Relaxed point defects in ZnCdP4 (P41)

Each is one defect in a periodic cell, named by the atoms that it adds and removes. Nearby atoms may have rearranged, and its site needn't be the most stable one. Unless it was free, the lattice is the bulk crystal's, which may come from another functional.

One Zn vacancy (Cd16P64Zn15, charge -1, atomic moments summing to 0.5 μB), relaxed in r2SCAN:
95
Lattice="10.3777 0 0 0 10.3777 0 0 0 19.0973" pbc="T T T"
Zn 9.47 4.51 1.003
Zn 4.282 9.689 0.998
Zn 9.485 9.703 0.996
P 0.817 1.038 1.208
P 0.801 6.2 1.235
P 5.988 6.267 1.186
P 5.982 1.012 1.265
P 2.412 5.155 2.233
P 2.378 0.029 2.332
P 7.609 0.042 2.348
P 5.12 2.733 2.309
P 7.526 5.238 2.287
P 10.335 2.733 2.379
P 5.202 7.942 2.353
P 10.329 7.928 2.361
P 6.602 3.647 3.577
P 1.451 3.72 3.593
P 1.466 8.844 3.598
P 6.686 8.889 3.622
Cd 3.285 7 3.774
Cd 3.24 1.905 3.876
Cd 8.464 1.906 3.886
Cd 8.466 7.054 3.865
Zn 5.859 4.29 5.731
Zn 0.688 9.473 5.748
Zn 0.685 4.287 5.759
Zn 5.882 9.488 5.762
P 4.176 0.818 5.972
P 9.353 0.808 5.983
P 4.154 6 5.95
P 9.354 5.992 5.979
P 5.144 2.395 7.101
P 10.328 2.389 7.102
P 2.458 5.169 7.133
P 7.637 5.155 7.122
P 5.135 7.573 7.077
P 10.327 7.574 7.099
P 2.46 10.361 7.121
P 7.647 10.355 7.15
P 1.502 1.472 8.369
P 6.685 1.474 8.381
P 1.502 6.661 8.374
P 6.679 6.652 8.357
Cd 3.304 8.482 8.639
Cd 3.298 3.297 8.653
Cd 8.483 3.295 8.652
Cd 8.481 8.47 8.658
Zn 0.901 0.681 10.534
Zn 6.086 0.683 10.546
Zn 0.899 5.873 10.545
Zn 6.086 5.871 10.531
P 4.376 4.162 10.764
P 9.568 4.16 10.756
P 4.377 9.349 10.752
P 9.567 9.348 10.762
P 0.038 2.451 11.91
P 5.219 2.454 11.918
P 2.796 5.149 11.882
P 7.989 5.149 11.868
P 0.033 7.645 11.923
P 5.223 7.642 11.906
P 2.796 10.334 11.87
P 7.989 10.337 11.881
P 3.719 1.5 13.146
P 3.727 6.699 13.147
P 8.919 1.505 13.151
P 8.911 6.689 13.151
Cd 7.102 3.301 13.435
Cd 7.093 8.486 13.441
Cd 1.902 3.301 13.451
Cd 1.909 8.497 13.452
Zn 4.499 0.891 15.318
Zn 9.692 0.908 15.339
Zn 4.503 6.084 15.321
Zn 9.694 6.08 15.328
P 1.011 4.373 15.542
P 6.221 4.381 15.517
P 1.03 9.583 15.547
P 6.204 9.561 15.535
P 5.203 2.804 16.613
P 2.73 0.041 16.723
P 7.908 0.029 16.694
P 0.064 2.783 16.68
P 2.747 5.198 16.679
P 7.924 5.199 16.698
P 0.056 7.99 16.653
P 5.234 7.98 16.656
P 8.87 3.696 17.935
P 3.684 8.898 17.931
P 8.892 8.92 17.918
P 3.79 3.804 17.964
Cd 7.015 1.9 18.204
Cd 1.894 7.04 18.221
Cd 7.103 7.097 18.217
Cd 1.993 2.004 18.26

One P vacancy (Cd16P63Zn16, charge +1), relaxed in r2SCAN:
95
Lattice="10.3777 0 0 0 10.3777 0 0 0 19.0973" pbc="T T T"
Zn 9.284 4.982 0.713
Zn 4.295 4.526 1.015
Zn 9.096 9.299 0.986
Zn 4.202 9.781 1.019
P 5.959 1.047 1.208
P 0.823 6.26 1.224
P 5.941 6.284 1.224
P 0.803 1.846 2.011
P 7.52 0.023 2.313
P 2.34 5.138 2.334
P 7.577 5.357 2.309
P 2.304 0.208 2.37
P 5.267 2.782 2.39
P 10.342 7.92 2.41
P 5.075 7.977 2.385
P 1.458 3.491 3.45
P 6.897 3.656 3.53
Cd 8.842 1.81 3.621
P 6.592 8.891 3.624
P 1.456 8.978 3.574
Cd 3.207 7.066 3.891
Cd 3.48 1.927 3.989
Cd 8.44 7.132 3.955
Zn 0.695 4.21 5.682
Zn 5.991 4.23 5.72
Zn 0.722 9.471 5.786
Zn 5.884 9.472 5.812
P 9.413 0.814 5.93
P 4.227 5.95 5.923
P 9.387 5.971 5.961
P 4.21 0.786 6.062
P 5.208 2.384 7.133
P 10.37 2.379 7.083
P 2.497 5.101 7.055
P 7.693 5.142 7.141
P 0.006 7.543 7.08
P 5.169 7.538 7.077
P 7.699 10.354 7.097
P 2.482 10.331 7.18
P 1.542 6.581 8.329
P 1.516 1.464 8.387
P 6.757 1.452 8.38
P 6.72 6.643 8.363
Cd 8.534 8.469 8.63
Cd 3.324 3.286 8.656
Cd 8.54 3.276 8.663
Cd 3.324 8.417 8.659
Zn 6.089 0.683 10.547
Zn 0.903 5.872 10.537
Zn 6.09 5.869 10.54
Zn 0.896 0.681 10.551
P 4.365 4.173 10.772
P 9.571 4.167 10.772
P 4.375 9.349 10.759
P 9.557 9.361 10.765
P 0.037 2.462 11.925
P 5.21 2.458 11.921
P 2.786 5.16 11.892
P 7.987 5.159 11.88
P 5.22 7.645 11.917
P 0.04 7.661 11.917
P 2.797 10.345 11.877
P 7.982 10.347 11.892
P 3.706 6.718 13.15
P 8.909 6.711 13.145
P 3.708 1.512 13.157
P 8.904 1.529 13.154
Cd 7.074 3.318 13.431
Cd 7.077 8.506 13.445
Cd 1.897 3.315 13.452
Cd 1.9 8.532 13.456
Zn 9.67 0.916 15.315
Zn 4.437 6.1 15.32
Zn 9.685 6.078 15.294
Zn 4.386 0.946 15.377
P 6.149 4.4 15.528
P 6.122 9.612 15.519
P 1.001 4.355 15.58
P 1.013 9.624 15.574
P 0.026 7.999 16.622
P 5.138 8.042 16.647
P 7.856 0.057 16.655
P 0.013 2.793 16.727
P 5.177 2.829 16.67
P 2.688 5.23 16.735
P 7.867 5.242 16.661
P 2.611 0.137 16.85
P 8.828 8.914 17.84
P 8.796 3.733 17.91
P 3.65 3.739 17.971
P 3.626 8.963 17.967
Cd 7.016 1.9 18.194
Cd 1.864 7.139 18.206
Cd 6.983 7.115 18.167
Cd 1.723 2.029 18.545

One P vacancy (Cd16P63Zn16, charge -1), relaxed in r2SCAN:
95
Lattice="10.3777 0 0 0 10.3777 0 0 0 19.0973" pbc="T T T"
Zn 9.283 4.92 0.741
Zn 9.497 9.576 0.912
Zn 4.226 9.709 1.035
Zn 4.219 4.428 1.099
P 0.811 6.226 1.234
P 5.906 6.211 1.235
P 0.59 0.956 1.293
P 5.98 0.995 1.269
P 7.616 0.02 2.302
P 2.311 0.06 2.283
P 7.543 5.283 2.318
P 2.226 5.062 2.411
P 5.11 7.932 2.391
P 10.321 7.894 2.397
P 5.214 2.71 2.475
Cd 9.307 2.02 3.323
P 6.883 3.589 3.558
P 1.479 8.861 3.58
P 6.66 8.874 3.589
P 1.181 3.64 3.722
Cd 3.103 1.968 3.874
Cd 3.221 6.983 3.855
Cd 8.458 7.077 3.939
Zn 5.997 4.28 5.707
Zn 0.704 9.537 5.74
Zn 5.878 9.544 5.713
P 9.433 0.933 5.84
Zn 0.776 4.363 5.85
P 4.162 0.862 5.938
P 4.219 5.997 5.972
P 9.403 6.034 6.031
P 7.713 0.042 7
P 5.175 2.417 7.07
P 10.376 2.421 7.104
P 0.01 7.631 7.115
P 5.182 7.613 7.058
P 2.493 10.375 7.127
P 2.525 5.206 7.195
P 7.688 5.203 7.171
P 6.729 1.466 8.311
P 1.53 1.475 8.382
P 1.554 6.715 8.403
P 6.716 6.718 8.373
Cd 3.338 3.283 8.649
Cd 8.515 3.287 8.641
Cd 3.358 8.518 8.633
Cd 8.51 8.566 8.59
Zn 0.904 0.683 10.533
Zn 6.112 0.681 10.497
Zn 0.905 5.875 10.533
Zn 6.094 5.879 10.518
P 4.388 4.163 10.764
P 9.573 4.156 10.765
P 4.397 9.351 10.769
P 9.565 9.358 10.755
P 5.24 2.446 11.9
P 0.044 2.452 11.925
P 2.804 5.146 11.876
P 7.99 5.148 11.875
P 0.034 7.646 11.908
P 5.229 7.634 11.92
P 2.811 10.34 11.873
P 7.99 10.344 11.876
P 3.741 1.505 13.145
P 8.914 6.695 13.146
P 8.919 1.504 13.158
P 3.72 6.692 13.153
Cd 1.921 3.299 13.442
Cd 7.094 3.297 13.436
Cd 1.908 8.501 13.435
Cd 7.097 8.495 13.438
Zn 4.462 0.885 15.337
Zn 9.676 0.855 15.328
Zn 4.46 6.044 15.328
Zn 9.681 6.043 15.305
P 6.158 4.328 15.543
P 6.179 9.555 15.529
P 1.011 4.343 15.552
P 1.007 9.537 15.55
P 0.028 7.931 16.639
P 5.182 7.973 16.631
P 2.684 0.038 16.728
P 0.032 2.76 16.658
P 5.194 2.757 16.691
P 2.709 5.172 16.737
P 7.874 5.177 16.672
P 7.895 10.36 16.701
P 8.832 3.668 17.898
P 8.824 8.809 17.89
P 3.672 8.915 17.934
P 3.638 3.66 17.98
Cd 6.986 7.037 18.204
Cd 1.892 7.091 18.231
Cd 7.033 1.836 18.253
Cd 1.758 1.844 18.364

One interstitial Cd atom (Cd17P64Zn16, charge +2), relaxed in r2SCAN:
97
Lattice="10.3777 0 0 0 10.3777 0 0 0 19.0973" pbc="T T T"
Zn 4.351 4.591 0.873
Zn 4.348 9.714 0.945
Zn 9.49 9.73 0.944
Zn 9.451 4.56 0.955
P 6.04 1.042 1.16
P 0.838 1.062 1.202
P 0.811 6.241 1.176
P 6.038 6.278 1.2
P 5.235 2.814 2.231
P 2.449 5.302 2.228
P 2.415 0.073 2.337
P 7.599 0.067 2.303
P 7.601 5.288 2.331
P 10.335 7.946 2.324
P 0 2.759 2.395
P 5.173 7.966 2.36
P 6.654 3.743 3.576
P 1.541 3.792 3.552
P 1.455 8.849 3.587
P 6.664 8.919 3.599
Cd 3.558 1.997 3.814
Cd 8.357 1.896 3.916
Cd 3.331 7.077 3.869
Cd 8.472 7.133 3.886
Cd 1.001 1.263 4.608
Zn 0.683 4.406 5.722
Zn 5.828 4.283 5.755
Zn 5.827 9.446 5.762
Zn 0.619 9.272 5.852
P 4.16 0.81 5.978
P 4.12 5.971 5.974
P 9.306 6.004 5.98
P 9.197 0.717 6.053
P 10.301 2.335 7.048
P 5.112 2.394 7.111
P 7.604 5.142 7.112
P 5.103 7.551 7.081
P 2.424 10.327 7.118
P 2.428 5.142 7.158
P 10.259 7.525 7.197
P 7.52 10.276 7.238
P 1.456 1.438 8.361
P 6.649 1.483 8.4
P 1.489 6.637 8.402
P 6.626 6.611 8.364
Cd 3.254 3.264 8.69
Cd 8.459 3.313 8.671
Cd 3.292 8.454 8.676
Cd 8.403 8.413 8.764
Zn 0.874 0.667 10.565
Zn 6.079 0.684 10.586
Zn 6.045 5.837 10.551
Zn 0.894 5.868 10.576
P 4.346 4.139 10.773
P 9.573 4.161 10.751
P 9.55 9.342 10.781
P 4.373 9.359 10.752
P 0.025 2.455 11.908
P 5.204 2.452 11.934
P 2.782 5.148 11.893
P 7.974 5.142 11.852
P 0.02 7.64 11.931
P 5.212 7.64 11.893
P 2.784 10.334 11.865
P 7.976 10.34 11.896
P 3.698 1.497 13.148
P 8.903 1.517 13.146
P 3.72 6.7 13.14
P 8.889 6.68 13.14
Cd 1.891 3.294 13.439
Cd 7.092 3.31 13.431
Cd 1.906 8.489 13.434
Cd 7.077 8.476 13.432
Zn 4.497 0.901 15.302
Zn 9.692 0.904 15.298
Zn 4.504 6.096 15.299
Zn 9.685 6.092 15.301
P 1.011 4.39 15.523
P 6.221 4.407 15.521
P 1.029 9.593 15.518
P 6.198 9.573 15.521
P 0.041 2.806 16.642
P 5.232 2.818 16.613
P 0.037 8.012 16.62
P 5.227 7.996 16.649
P 2.73 0.041 16.687
P 7.914 0.039 16.656
P 2.722 5.232 16.66
P 7.924 5.231 16.691
P 3.691 3.737 17.884
P 8.875 3.722 17.916
P 3.677 8.916 17.921
P 8.882 8.935 17.898
Cd 7.08 1.914 18.136
Cd 1.878 7.106 18.146
Cd 1.901 1.93 18.169
Cd 7.096 7.124 18.174

One interstitial Cd atom (Cd17P64Zn16, charge -2), relaxed in r2SCAN:
97
Lattice="10.3777 0 0 0 10.3777 0 0 0 19.0973" pbc="T T T"
Zn 9.148 5.497 0.327
Zn 4.227 4.502 0.938
Zn 4.403 9.677 0.898
Zn 9.545 9.748 0.99
P 6.091 1.006 1.138
P 5.776 6.303 1.094
P 0.933 0.984 1.299
P 0.856 6.146 1.253
P 7.477 5.377 2.117
P 5.163 2.71 2.213
P 2.53 10.242 2.248
P 7.635 0.061 2.344
P 10.359 7.907 2.288
P 2.46 5.12 2.4
P 5.114 7.966 2.354
P 0.338 2.129 3.006
Cd 9.725 4.532 3.166
P 6.56 3.784 3.468
P 1.498 8.814 3.557
P 6.643 8.909 3.599
Cd 3.573 1.611 3.815
P 1.852 3.497 3.796
Cd 8.436 7.135 3.831
Cd 3.301 7.041 3.894
Cd 8.267 1.966 3.962
Zn 5.857 4.284 5.707
Zn 0.678 9.533 5.687
Zn 0.702 4.285 5.782
Zn 5.933 9.441 5.817
P 4.232 0.74 6.03
P 9.303 0.82 5.992
P 4.17 5.991 6.012
P 9.378 6.058 5.991
P 5.176 2.376 7.087
P 10.324 2.392 7.11
P 7.635 5.122 7.098
P 5.172 7.558 7.13
P 0.007 7.665 7.123
P 2.45 10.324 7.106
P 2.452 5.177 7.17
P 7.659 10.33 7.202
P 1.511 1.452 8.346
P 6.7 1.469 8.4
P 6.714 6.609 8.372
P 1.52 6.696 8.393
Cd 3.309 3.272 8.626
Cd 8.476 3.292 8.652
Cd 8.492 8.432 8.676
Cd 3.317 8.486 8.651
Zn 0.9 0.67 10.502
Zn 6.082 0.675 10.538
Zn 0.903 5.874 10.533
Zn 6.088 5.857 10.53
P 4.382 4.152 10.739
P 9.562 4.184 10.74
P 9.577 9.34 10.755
P 4.375 9.361 10.756
P 5.211 2.441 11.894
P 0.048 2.466 11.857
P 2.803 5.141 11.856
P 7.986 5.152 11.881
P 0.039 7.639 11.918
P 5.22 7.641 11.889
P 2.786 10.333 11.872
P 7.994 10.337 11.855
P 3.714 1.5 13.144
P 8.938 1.512 13.102
P 3.729 6.686 13.131
P 8.917 6.697 13.159
Cd 1.902 3.299 13.419
Cd 7.097 3.269 13.4
Cd 1.917 8.481 13.448
Cd 7.094 8.49 13.408
Zn 4.488 0.872 15.314
Zn 9.755 0.899 15.257
Zn 4.504 6.077 15.306
Zn 9.671 6.107 15.367
P 6.157 4.332 15.463
P 1.018 4.401 15.499
P 1.032 9.548 15.542
P 6.204 9.565 15.487
P 7.95 0.097 16.587
P 0.045 2.802 16.61
P 5.208 2.767 16.632
P 7.84 5.203 16.631
P 5.281 7.96 16.612
P 2.726 0.021 16.699
P 2.72 5.234 16.664
P 0.034 7.988 16.726
P 3.66 3.715 17.877
P 8.87 3.732 17.853
P 3.736 8.881 17.876
P 8.866 9.047 17.909
Cd 1.852 1.917 18.226
Cd 7.124 1.917 18.153
Cd 1.931 7.091 18.253
Cd 7.22 7.127 18.265

One interstitial Cd atom (Cd17P64Zn16, charge +1, atomic moments summing to 0.5 μB), relaxed in r2SCAN:
97
Lattice="10.3777 0 0 0 10.3777 0 0 0 19.0973" pbc="T T T"
Zn 4.341 4.587 0.895
Zn 9.479 4.558 0.945
Zn 4.347 9.699 0.951
Zn 9.5 9.732 0.954
P 0.803 6.261 1.149
P 6.05 1.035 1.169
P 0.842 1.057 1.193
P 6.043 6.269 1.2
P 5.239 2.807 2.244
P 2.427 5.314 2.212
P 2.424 0.045 2.293
P 7.612 0.066 2.316
P 7.616 5.28 2.32
P 10.342 7.949 2.327
P 0.001 2.785 2.351
P 5.188 7.957 2.368
P 1.541 3.795 3.533
P 6.667 3.739 3.572
P 1.474 8.845 3.572
P 6.676 8.913 3.609
Cd 3.538 1.963 3.794
Cd 8.408 1.909 3.909
Cd 3.319 7.07 3.858
Cd 8.49 7.12 3.886
Cd 1 1.286 4.624
Zn 0.661 4.34 5.746
Zn 5.835 4.277 5.753
Zn 5.836 9.458 5.775
Zn 0.633 9.322 5.853
P 4.156 0.798 5.982
P 4.123 5.967 5.965
P 9.307 5.987 5.984
P 9.198 0.739 6.082
P 5.098 2.391 7.101
P 10.259 2.361 7.126
P 2.425 5.142 7.145
P 7.604 5.128 7.129
P 5.108 7.546 7.077
P 2.432 10.333 7.15
P 10.27 7.529 7.168
P 7.507 10.306 7.26
P 1.454 1.444 8.377
P 6.605 1.491 8.426
P 1.484 6.633 8.395
P 6.635 6.614 8.363
Cd 3.252 3.267 8.678
Cd 8.423 3.288 8.701
Cd 8.417 8.425 8.731
Cd 3.295 8.45 8.666
Zn 6.047 5.845 10.543
Zn 0.87 0.67 10.559
Zn 6.043 0.682 10.586
Zn 0.891 5.865 10.567
P 4.348 4.14 10.769
P 9.557 4.164 10.757
P 4.357 9.346 10.76
P 9.545 9.343 10.775
P 0.017 2.457 11.91
P 5.198 2.456 11.942
P 2.783 5.146 11.887
P 7.969 5.15 11.863
P 0.02 7.642 11.925
P 5.208 7.636 11.904
P 2.777 10.333 11.874
P 7.966 10.342 11.883
P 8.898 1.511 13.144
P 3.715 6.694 13.145
P 8.892 6.689 13.142
P 3.693 1.499 13.154
Cd 1.887 3.296 13.434
Cd 7.092 3.308 13.431
Cd 1.901 8.485 13.434
Cd 7.079 8.482 13.427
Zn 4.499 0.9 15.303
Zn 9.692 0.906 15.297
Zn 4.504 6.092 15.3
Zn 9.688 6.093 15.299
P 1.015 4.394 15.519
P 6.219 4.403 15.52
P 1.03 9.595 15.516
P 6.207 9.578 15.516
P 0.043 2.81 16.635
P 5.233 2.815 16.618
P 0.038 8.013 16.614
P 5.235 7.996 16.634
P 2.734 0.041 16.685
P 7.919 0.039 16.66
P 2.725 5.234 16.663
P 7.923 5.232 16.684
P 3.693 3.739 17.888
P 8.877 3.727 17.91
P 3.693 8.916 17.91
P 8.886 8.933 17.9
Cd 1.885 7.12 18.146
Cd 1.9 1.93 18.174
Cd 7.084 1.914 18.15
Cd 7.095 7.122 18.177

One interstitial Cd atom (Cd17P64Zn16, charge -1, atomic moments summing to 0.4 μB), loosely relaxed in r2SCAN:
97
Lattice="10.3777 0 0 0 10.3777 0 0 0 19.0973" pbc="T T T"
Zn 9.141 5.336 0.44
Zn 4.22 4.504 0.919
Zn 4.378 9.678 0.895
Zn 9.543 9.744 0.987
P 6.065 1.007 1.131
P 5.776 6.292 1.099
P 0.825 6.177 1.236
P 0.918 0.99 1.311
P 5.161 2.722 2.215
P 7.481 5.398 2.161
P 2.52 10.248 2.249
P 7.615 0.052 2.319
P 10.346 7.917 2.306
P 5.097 7.958 2.341
P 2.426 5.127 2.356
P 0.339 2.085 3.06
Cd 9.737 4.51 3.179
P 6.572 3.779 3.467
P 1.499 8.812 3.559
P 6.622 8.913 3.584
Cd 3.564 1.624 3.81
P 1.828 3.522 3.787
Cd 8.251 1.929 3.949
Cd 3.288 7.019 3.879
Cd 8.43 7.162 3.861
Zn 5.875 4.284 5.716
Zn 0.684 9.531 5.689
Zn 0.727 4.279 5.817
Zn 5.922 9.448 5.806
P 4.225 0.753 6.024
P 9.304 0.816 5.991
P 4.173 5.983 6
P 9.377 6.041 5.985
P 5.172 2.382 7.088
P 10.322 2.387 7.109
P 7.649 5.132 7.11
P -0.001 7.638 7.109
P 5.166 7.56 7.112
P 2.453 10.336 7.108
P 2.467 5.177 7.181
P 7.656 10.332 7.196
P 1.51 1.456 8.349
P 6.696 1.47 8.396
P 6.709 6.621 8.365
P 1.518 6.694 8.391
Cd 3.314 3.269 8.641
Cd 3.321 8.491 8.645
Cd 8.481 3.287 8.656
Cd 8.499 8.438 8.67
Zn 0.902 0.675 10.509
Zn 6.09 0.682 10.544
Zn 0.906 5.875 10.534
Zn 6.089 5.863 10.527
P 4.388 4.151 10.748
P 9.572 4.176 10.742
P 9.581 9.342 10.754
P 4.384 9.361 10.751
P 5.222 2.445 11.907
P 0.053 2.464 11.874
P 2.81 5.149 11.856
P 7.994 5.154 11.868
P 0.047 7.644 11.916
P 5.226 7.644 11.891
P 2.796 10.339 11.864
P 8.005 10.343 11.86
P 3.719 1.504 13.142
P 8.944 1.512 13.12
P 3.731 6.696 13.127
P 8.917 6.703 13.142
Cd 1.912 3.308 13.415
Cd 7.113 3.283 13.403
Cd 1.922 8.492 13.439
Cd 7.101 8.497 13.406
Zn 4.492 0.89 15.311
Zn 9.745 0.899 15.279
Zn 4.502 6.093 15.293
Zn 9.681 6.109 15.325
P 1.018 4.401 15.497
P 6.172 4.364 15.462
P 1.042 9.556 15.541
P 6.211 9.575 15.488
P 7.945 0.064 16.612
P 0.057 2.81 16.621
P 5.223 2.792 16.614
P 7.866 5.214 16.624
P 5.282 7.971 16.608
P 2.732 0.031 16.707
P 2.721 5.236 16.656
P 0.045 7.99 16.691
P 8.862 3.729 17.848
P 3.666 3.717 17.863
P 3.732 8.883 17.876
P 8.88 8.996 17.913
Cd 7.105 1.908 18.145
Cd 1.861 1.922 18.241
Cd 1.928 7.092 18.237
Cd 7.178 7.109 18.244

One interstitial Zn atom (Cd16P64Zn17, charge +2), relaxed in r2SCAN:
97
Lattice="10.3777 0 0 0 10.3777 0 0 0 19.0973" pbc="T T T"
Zn 4.199 4.508 0.95
Zn 9.469 4.541 0.929
Zn 4.223 9.71 0.943
Zn 9.549 9.727 0.88
P 5.952 1.033 1.162
P 0.825 1.073 1.19
P 5.951 6.171 1.16
P 0.791 6.256 1.192
P 7.603 0.063 2.211
P 10.318 2.77 2.312
P 7.528 5.192 2.276
P 2.353 5.262 2.319
P 5.101 7.888 2.284
P 10.355 7.995 2.326
P 2.398 0.146 2.376
P 5.067 2.678 2.43
P 6.701 8.78 3.418
P 1.438 3.698 3.573
P 6.605 3.681 3.604
P 1.459 8.929 3.608
Zn 3.064 2.025 3.724
Cd 8.49 1.923 3.843
Cd 8.58 6.956 3.816
Cd 3.241 7.108 3.884
Cd 5.567 0.583 4.359
Zn 0.623 9.494 5.748
Zn 0.678 4.293 5.769
Zn 5.835 4.345 5.756
Zn 6.384 8.894 5.825
P 9.337 0.846 5.95
P 3.759 1.282 5.907
P 4.126 6.005 5.962
P 9.336 5.992 5.994
P 2.387 0.041 7.084
P 10.273 2.424 7.104
P 5.046 2.529 7.117
P 7.621 5.146 7.131
P 2.428 5.197 7.138
P 5.117 7.529 7.149
P 10.291 7.607 7.085
P 7.66 10.369 7.119
P 6.549 1.426 8.302
P 1.423 1.492 8.378
P 6.676 6.613 8.407
P 1.474 6.713 8.358
Cd 3.263 8.56 8.636
Cd 8.388 3.241 8.675
Cd 3.191 3.341 8.734
Cd 8.462 8.457 8.693
Zn 6.028 0.688 10.544
Zn 0.847 5.88 10.524
Zn 0.847 0.687 10.554
Zn 6.035 5.872 10.576
P 9.507 4.166 10.739
P 4.326 4.19 10.781
P 4.328 9.368 10.751
P 9.521 9.37 10.76
P 5.176 2.471 11.903
P 10.371 2.473 11.898
P 2.742 5.18 11.884
P 7.942 5.164 11.871
P 5.169 7.664 11.907
P 10.37 7.656 11.893
P 2.75 10.358 11.865
P 7.936 10.361 11.863
P 3.678 1.52 13.134
P 8.868 1.525 13.128
P 3.671 6.724 13.148
P 8.869 6.715 13.128
Cd 1.866 3.315 13.422
Cd 7.055 3.312 13.422
Cd 1.857 8.511 13.418
Cd 7.049 8.508 13.421
Zn 4.466 0.905 15.288
Zn 9.643 0.912 15.29
Zn 4.457 6.097 15.301
Zn 9.663 6.099 15.279
P 0.981 4.392 15.515
P 6.168 4.399 15.51
P 0.97 9.587 15.508
P 6.166 9.578 15.526
P 5.191 2.812 16.618
P 10.374 2.813 16.625
P 0.006 7.996 16.619
P 5.183 7.999 16.642
P 2.683 0.04 16.655
P 7.877 0.034 16.674
P 2.688 5.22 16.674
P 7.885 5.233 16.651
P 3.642 3.71 17.894
P 8.836 3.74 17.896
P 3.626 8.921 17.897
P 8.837 8.902 17.893
Cd 1.847 1.912 18.145
Cd 7.043 1.932 18.144
Cd 1.847 7.096 18.159
Cd 7.037 7.089 18.157

One interstitial Zn atom (Cd16P64Zn17, charge -2), relaxed in r2SCAN:
97
Lattice="10.3777 0 0 0 10.3777 0 0 0 19.0973" pbc="T T T"
Zn 4.646 4.517 0.849
P 10.169 6.572 0.803
Zn 4.296 9.624 1.025
Zn 9.46 9.841 0.966
Zn 9.329 4.327 1.085
P 5.948 1.032 1.206
P 0.855 1.027 1.251
P 3.079 6.041 1.316
P 6.269 6.204 1.274
Zn 1.233 5.178 2.11
P 7.562 0.095 2.295
P 5.113 2.758 2.332
P 10.098 8.054 2.348
P 5.248 7.873 2.38
P 2.401 10.343 2.375
P 10.265 2.591 2.459
P 7.666 5.186 2.54
P 1.436 8.766 3.566
P 6.696 8.925 3.585
P 6.58 3.634 3.668
Cd 3.262 6.929 3.703
Cd 3.225 1.939 3.84
P 1.322 3.61 3.754
Cd 8.359 1.838 3.956
Cd 8.465 7.138 4.023
Zn 0.646 9.414 5.714
Zn 5.814 9.482 5.704
Zn 5.808 4.255 5.798
Zn 0.58 4.179 5.861
P 4.069 5.932 5.931
P 9.303 0.746 6.025
P 4.116 0.816 5.961
P 9.318 5.952 6.064
P 5.078 7.534 7.019
P 5.092 2.355 7.131
P 2.415 10.321 7.109
P 10.251 2.308 7.193
P 2.393 5.116 7.162
P 7.584 5.124 7.186
P 10.299 7.543 7.162
P 7.576 10.291 7.156
P 1.47 1.404 8.398
P 6.636 1.416 8.392
P 1.5 6.643 8.406
P 6.594 6.639 8.361
Cd 3.301 8.466 8.621
Cd 8.411 3.242 8.702
Cd 3.249 3.252 8.676
Cd 8.42 8.433 8.682
Zn 0.883 0.621 10.548
Zn 6.037 5.85 10.536
Zn 6.081 0.646 10.559
Zn 0.903 5.856 10.558
P 9.573 4.144 10.748
P 4.381 9.315 10.745
P 4.346 4.133 10.776
P 9.536 9.313 10.774
P 7.991 5.146 11.845
P 0.041 2.433 11.901
P 5.217 2.432 11.915
P 2.787 5.129 11.916
P 0.03 7.622 11.93
P 5.218 7.621 11.924
P 2.802 10.305 11.852
P 7.979 10.319 11.901
P 3.72 1.467 13.135
P 8.915 1.508 13.144
P 3.733 6.679 13.178
P 8.925 6.654 13.165
Cd 7.103 3.31 13.417
Cd 1.918 8.479 13.439
Cd 1.9 3.265 13.474
Cd 7.111 8.444 13.453
Zn 4.558 0.851 15.271
Zn 9.733 0.931 15.305
Zn 4.526 6.109 15.376
Zn 9.748 6.097 15.365
P 6.267 4.42 15.5
P 6.241 9.524 15.534
P 1.057 9.622 15.49
P 1.063 4.366 15.573
P 5.275 2.785 16.518
P 7.946 0.063 16.634
P 0.124 8.044 16.607
P 2.793 0.073 16.667
P 0.083 2.78 16.696
P 2.76 5.218 16.728
P 7.964 5.214 16.715
P 5.285 7.978 16.721
P 3.817 3.697 17.871
P 8.865 3.672 17.933
P 3.705 8.958 17.905
P 8.955 8.994 17.871
Cd 7.027 1.87 18.181
Cd 1.985 1.928 18.267
Cd 7.272 7.133 18.291
Cd 1.896 7.081 18.387
